Relaxed structures: Fm-3m K2O(111) on R-3m RbTmO2(10-14)

6 cells of K2O(111) on 4 of RbTmO2(10-14), with [1-21] along [20-2-1]; the film is strained by +1.4% and −2.5% in the plane and +0.8% along its normal. The learned potential PET-MAD placed the film on the substrate, for up to three pairs of terminations. DFT then relaxed up to 6 Å on each side of the interface, with the rest of the substrate held and the rest of the film rigid, and the same atoms of each slab alone.

The interface (60 K, 94 O, 32 Rb and 32 Tm atoms), relaxed in r2SCAN+rVV10:
218
Lattice="0 7.5617 0 -13.6131 0 0 0 0 51.2" pbc="T T F"
Rb -11.904 4.292 6.778
Rb -8.501 4.292 6.778
Rb -5.098 4.292 6.778
Rb -1.694 4.292 6.778
O -10.213 6.624 7.092
O -6.81 6.624 7.092
O -3.406 6.624 7.092
O -0.003 6.624 7.092
Tm -11.913 0.462 7.367
Tm -8.509 0.462 7.367
Tm -5.106 0.462 7.367
Tm -1.703 0.462 7.367
O -10.211 2.032 7.476
O -6.808 2.032 7.476
O -3.405 2.032 7.476
O -0.001 2.032 7.476
O -11.912 0.632 9.552
O -8.509 0.632 9.552
O -5.105 0.632 9.552
O -1.702 0.632 9.552
Tm -10.21 2.183 9.76
Tm -6.807 2.183 9.76
Tm -3.404 2.183 9.76
Tm -0.001 2.183 9.76
Rb -13.611 5.848 9.761
Rb -10.207 5.848 9.761
Rb -6.804 5.848 9.761
Rb -3.401 5.848 9.761
O -11.913 3.636 10.048
O -8.509 3.636 10.048
O -5.106 3.636 10.048
O -1.703 3.636 10.048
O -10.21 2.214 12.114
O -6.807 2.214 12.114
O -3.403 2.214 12.114
O 0 2.214 12.114
Tm -11.912 3.684 12.37
Tm -8.508 3.684 12.37
Tm -5.105 3.684 12.37
Tm -1.702 3.684 12.37
Rb -11.912 7.465 12.37
Rb -8.508 7.465 12.37
Rb -5.105 7.465 12.37
Rb -1.702 7.465 12.37
O -10.21 5.154 12.625
O -6.807 5.154 12.625
O -3.403 5.154 12.625
O 0 5.154 12.625
O -11.912 3.746 14.632
O -8.508 3.746 14.632
O -5.105 3.746 14.632
O -1.702 3.746 14.632
Rb -10.21 1.435 14.888
Rb -6.807 1.435 14.888
Rb -3.403 1.435 14.888
Rb 0 1.435 14.888
Tm -10.21 5.216 14.888
Tm -6.807 5.216 14.888
Tm -3.403 5.216 14.888
Tm 0 5.216 14.888
O -11.912 6.686 15.143
O -8.508 6.686 15.143
O -5.105 6.686 15.143
O -1.702 6.686 15.143
O -10.21 5.277 17.15
O -6.807 5.277 17.15
O -3.403 5.277 17.15
O 0 5.277 17.15
Rb -11.912 2.967 17.406
Rb -8.508 2.967 17.406
Rb -5.105 2.967 17.406
Rb -1.702 2.967 17.406
Tm -11.912 6.748 17.406
Tm -8.508 6.748 17.406
Tm -5.105 6.748 17.406
Tm -1.702 6.748 17.406
O -10.21 0.656 17.661
O -6.807 0.656 17.661
O -3.403 0.656 17.661
O 0 0.656 17.661
O -11.912 6.809 19.668
O -8.508 6.809 19.668
O -5.105 6.809 19.668
O -1.702 6.809 19.668
Tm -10.21 0.718 19.924
Tm -6.807 0.718 19.924
Tm -3.403 0.718 19.924
Tm 0 0.718 19.924
Rb -10.21 4.498 19.924
Rb -6.807 4.498 19.924
Rb -3.403 4.498 19.924
Rb 0 4.498 19.924
O -11.912 2.188 20.179
O -8.508 2.188 20.179
O -5.105 2.188 20.179
O -1.702 2.188 20.179
O -13.607 0.796 22.189
O -10.21 0.795 22.211
O -6.813 0.796 22.188
O -3.403 0.795 22.18
Tm -11.917 2.223 22.449
Tm -8.503 2.223 22.449
Tm -5.104 2.203 22.448
Tm -1.703 2.203 22.448
Rb -11.918 6.106 22.496
Rb -8.502 6.107 22.497
Rb -5.108 6.14 22.48
Rb -1.698 6.139 22.48
O -3.403 3.737 22.64
O -10.21 3.722 22.702
O -6.807 3.731 22.674
O 0 3.731 22.675
O -11.934 2.347 24.721
O -8.485 2.347 24.72
O -5.082 2.38 24.69
O -1.725 2.38 24.692
Tm -3.404 3.896 24.738
Tm -10.21 3.85 24.839
Tm -6.785 3.875 24.79
Tm -0.022 3.874 24.792
O -5.107 5.252 25.094
O -1.7 5.251 25.096
Rb -10.211 0.194 25.191
O -11.904 5.198 25.151
O -8.517 5.199 25.151
Rb -3.404 0.048 25.455
Rb -13.536 0.096 25.455
Rb -6.885 0.094 25.46
K -10.195 5.85 27.599
K -12.403 2.359 27.703
K -7.999 2.361 27.703
K -5.567 5.848 27.693
K -1.22 5.848 27.694
K -3.387 2.36 27.761
O -12.481 7.383 28.504
O -7.919 7.383 28.501
O -3.393 7.358 28.506
O -10.2 3.497 28.637
O -5.665 3.522 28.761
O -1.119 3.52 28.758
K -10.2 0.946 29.48
K -5.685 0.985 29.48
K -1.1 0.983 29.485
K -12.475 4.863 29.518
K -7.922 4.862 29.523
K -3.393 4.821 29.65
K -10.2 3.574 31.343
K -5.689 3.569 31.405
K -1.095 3.57 31.404
K -12.468 7.398 31.359
K -7.929 7.4 31.359
K -3.393 7.421 31.357
O -10.199 1.067 32.288
O -5.662 1.058 32.302
O -1.123 1.058 32.302
O -12.456 4.873 32.282
O -7.942 4.874 32.282
O -3.392 4.879 32.309
K -12.468 2.338 33.211
K -7.93 2.338 33.211
K -3.392 2.338 33.211
K -10.199 6.119 33.211
K -5.661 6.119 33.211
K -1.123 6.119 33.211
K -10.199 1.089 35.049
K -5.661 1.089 35.049
K -1.123 1.089 35.049
K -12.468 4.87 35.049
K -7.93 4.87 35.049
K -3.392 4.87 35.049
O -12.468 2.343 35.974
O -7.93 2.343 35.974
O -3.392 2.343 35.974
O -10.199 6.124 35.974
O -5.661 6.124 35.974
O -1.123 6.124 35.974
K -10.199 3.599 36.897
K -5.661 3.599 36.897
K -1.123 3.599 36.897
K -12.468 7.379 36.897
K -7.93 7.379 36.897
K -3.392 7.379 36.897
K -12.468 2.349 38.735
K -7.93 2.349 38.735
K -3.392 2.349 38.735
K -10.199 6.13 38.735
K -5.661 6.13 38.735
K -1.123 6.13 38.735
O -10.195 3.613 39.639
O -5.658 3.613 39.639
O -1.12 3.613 39.639
O -12.464 7.394 39.639
O -7.927 7.394 39.639
O -3.389 7.394 39.639
K -10.201 1.097 40.565
K -5.664 1.097 40.565
K -1.126 1.097 40.565
K -12.47 4.878 40.565
K -7.933 4.878 40.565
K -3.395 4.878 40.565
K -10.197 3.667 42.393
K -5.66 3.667 42.393
K -1.122 3.667 42.393
K -12.466 7.448 42.393
K -7.928 7.448 42.393
K -3.391 7.448 42.393
O -10.201 1.135 43.31
O -5.663 1.135 43.31
O -1.126 1.135 43.31
O -12.47 4.916 43.31
O -7.932 4.916 43.31
O -3.394 4.916 43.31
K -12.468 2.42 44.371
K -7.93 2.42 44.371
K -3.392 2.42 44.371
K -10.199 6.201 44.371
K -5.661 6.201 44.371
K -1.123 6.201 44.371

The strained slab of Fm-3m K2O(111) alone (60 K and 30 O atoms), relaxed in r2SCAN+rVV10:
90
Lattice="0 7.5617 0 -13.6131 0 0 0 0 30.24" pbc="T T F"
K -12.468 2.283 6.769
K -7.93 2.283 6.769
K -3.392 2.283 6.769
K -10.199 6.064 6.769
K -5.661 6.064 6.769
K -1.124 6.064 6.769
O -10.199 3.567 7.773
O -5.661 3.567 7.773
O -1.123 3.567 7.773
O -12.467 7.348 7.773
O -7.93 7.348 7.773
O -3.392 7.348 7.773
K -10.199 1.039 8.686
K -5.661 1.039 8.686
K -1.124 1.039 8.686
K -12.468 4.82 8.686
K -7.93 4.82 8.686
K -3.393 4.82 8.686
K -10.199 3.612 10.516
K -5.661 3.612 10.516
K -1.123 3.612 10.516
K -12.468 7.393 10.516
K -7.93 7.393 10.516
K -3.392 7.393 10.516
O -10.198 1.091 11.436
O -5.66 1.091 11.436
O -1.123 1.091 11.436
O -12.467 4.872 11.436
O -7.929 4.872 11.436
O -3.392 4.872 11.436
K -12.467 2.354 12.359
K -7.929 2.354 12.359
K -3.391 2.354 12.359
K -10.198 6.135 12.359
K -5.66 6.135 12.359
K -1.122 6.135 12.359
K -10.198 1.105 14.197
K -5.66 1.105 14.197
K -1.122 1.105 14.197
K -12.467 4.886 14.197
K -7.929 4.886 14.197
K -3.391 4.886 14.197
O -12.466 2.359 15.121
O -7.929 2.359 15.121
O -3.391 2.359 15.121
O -10.198 6.14 15.121
O -5.66 6.14 15.121
O -1.122 6.14 15.121
K -10.198 3.614 16.045
K -5.66 3.614 16.045
K -1.122 3.614 16.045
K -12.467 7.395 16.045
K -7.929 7.395 16.045
K -3.391 7.395 16.045
K -12.467 2.365 17.883
K -7.929 2.365 17.883
K -3.391 2.365 17.883
K -10.198 6.146 17.883
K -5.66 6.146 17.883
K -1.122 6.146 17.883
O -10.194 3.629 18.786
O -5.657 3.629 18.786
O -1.119 3.629 18.786
O -12.463 7.41 18.786
O -7.926 7.41 18.786
O -3.388 7.41 18.786
K -10.2 1.113 19.713
K -5.662 1.113 19.713
K -1.125 1.113 19.713
K -12.469 4.894 19.713
K -7.931 4.894 19.713
K -3.394 4.894 19.713
K -10.196 3.683 21.54
K -5.659 3.683 21.54
K -1.121 3.683 21.54
K -12.465 7.464 21.54
K -7.927 7.464 21.54
K -3.39 7.464 21.54
O -10.2 1.151 22.458
O -5.662 1.151 22.458
O -1.125 1.151 22.458
O -12.469 4.932 22.458
O -7.931 4.932 22.458
O -3.393 4.932 22.458
K -12.466 2.436 23.519
K -7.929 2.436 23.519
K -3.391 2.436 23.519
K -10.198 6.217 23.519
K -5.66 6.217 23.519
K -1.122 6.217 23.519
